Relaxed point defects in Er4WN4 (P4/nmm)

Each is one defect in a periodic cell, named by the atoms that it adds and removes. Nearby atoms may have rearranged, and its site needn't be the most stable one. Unless it was free, the lattice is the bulk crystal's, which may come from another functional.

O in place of one N atom (Er64N63OW16), relaxed in r2SCAN:
144
Lattice="6.8079 6.8079 0 0 13.6158 0 13.6158 13.6158 22.1225" pbc="T T T"
O 0.851 0.851 1.207
Er 2.582 2.582 1.203
N 0.851 4.238 1.206
N 4.255 4.255 1.206
Er 5.928 5.928 1.203
Er 2.547 5.962 1.203
N 0.851 7.659 1.206
N 4.272 7.659 1.206
Er 2.547 9.355 1.203
Er 5.928 9.39 1.203
N 0.851 11.08 1.206
N 4.255 11.063 1.206
Er 2.582 12.736 1.203
Er 5.962 12.77 1.203
N 4.238 14.467 1.206
Er 5.962 16.163 1.203
N 2.545 2.545 3.596
Er 4.255 4.255 3.621
N 2.554 5.956 3.612
N 5.965 5.965 3.596
Er 4.254 7.659 3.611
N 2.554 9.362 3.612
N 5.965 9.353 3.596
Er 4.255 11.063 3.621
Er 7.659 11.063 3.611
N 2.545 12.773 3.596
N 5.956 12.764 3.612
Er 4.255 14.467 3.611
Er 7.659 14.467 3.613
N 5.956 16.17 3.612
Er 7.659 17.87 3.611
Er 7.659 7.659 3.651
N 4.255 4.255 6.019
Er 5.955 5.955 6.009
N 4.256 7.659 6.025
N 7.659 7.659 6.002
Er 5.955 9.363 6.009
Er 9.363 9.363 6.009
N 4.255 11.063 6.019
N 7.659 11.062 6.025
Er 5.958 12.766 6.003
Er 9.36 12.766 6.003
N 4.254 14.467 6.025
N 7.659 14.467 6.027
Er 5.958 16.168 6.003
Er 9.36 16.168 6.003
N 7.659 17.872 6.025
Er 9.363 19.57 6.009
N 5.957 5.957 8.415
Er 7.659 7.659 8.391
N 5.957 9.36 8.415
N 9.36 9.36 8.415
Er 7.659 11.063 8.39
Er 11.063 11.063 8.393
N 5.957 12.765 8.422
N 9.361 12.765 8.422
Er 7.659 14.467 8.391
Er 11.063 14.467 8.39
N 5.957 16.169 8.422
N 9.361 16.169 8.422
Er 7.659 17.871 8.39
Er 11.063 17.871 8.393
N 9.36 19.573 8.415
Er 11.063 21.275 8.39
W 9.36 9.36 10.501
W 9.361 12.764 10.503
W 12.766 12.766 10.501
W 9.361 16.169 10.503
W 12.766 16.168 10.501
W 9.36 19.573 10.501
W 12.764 19.572 10.503
W 12.764 22.977 10.503
W 7.659 7.659 11.622
W 7.659 11.062 11.619
W 11.063 11.063 11.62
W 7.659 14.467 11.619
W 11.064 14.467 11.619
W 7.659 17.872 11.619
W 11.063 17.871 11.62
W 11.062 21.275 11.619
Er 9.36 9.36 13.733
N 11.063 11.063 13.701
Er 9.361 12.765 13.733
Er 12.765 12.765 13.733
N 11.063 14.467 13.7
N 14.467 14.467 13.705
Er 9.361 16.169 13.733
Er 12.765 16.168 13.733
N 11.063 17.871 13.701
N 14.467 17.87 13.7
Er 9.36 19.573 13.733
Er 12.765 19.572 13.733
N 11.062 21.275 13.7
N 14.467 21.275 13.698
Er 12.765 22.977 13.733
N 14.467 24.679 13.7
Er 11.063 11.063 16.118
N 12.765 12.765 16.102
Er 11.062 14.467 16.121
Er 14.467 14.467 16.117
N 12.765 16.168 16.102
N 16.168 16.168 16.102
Er 11.063 17.871 16.118
Er 14.467 17.872 16.121
N 12.765 19.572 16.095
N 16.169 19.572 16.095
Er 11.064 21.275 16.121
Er 14.467 21.275 16.121
N 12.765 22.977 16.095
N 16.169 22.977 16.095
Er 14.467 24.678 16.121
N 16.168 26.381 16.102
Er 12.762 12.762 18.505
N 14.467 14.467 18.534
Er 12.762 16.171 18.505
Er 16.171 16.171 18.505
N 14.467 17.869 18.51
N 17.871 17.871 18.516
Er 12.766 19.574 18.512
Er 16.168 19.574 18.512
N 14.467 21.275 18.508
N 17.872 21.275 18.51
Er 12.766 22.975 18.512
Er 16.168 22.975 18.512
N 14.467 24.68 18.51
N 17.871 24.679 18.516
Er 16.171 26.378 18.505
N 17.869 28.083 18.51
Er 14.467 14.467 20.874
N 16.161 16.161 20.938
Er 14.467 17.871 20.915
Er 17.871 17.871 20.906
N 16.17 19.572 20.921
N 19.581 19.581 20.938
Er 14.467 21.275 20.913
Er 17.87 21.275 20.915
N 16.17 22.978 20.921
N 19.581 22.968 20.938
Er 14.467 24.678 20.915
Er 17.871 24.679 20.906
N 16.161 26.389 20.938
N 19.572 26.379 20.921
Er 17.871 28.083 20.915
N 19.572 29.786 20.921
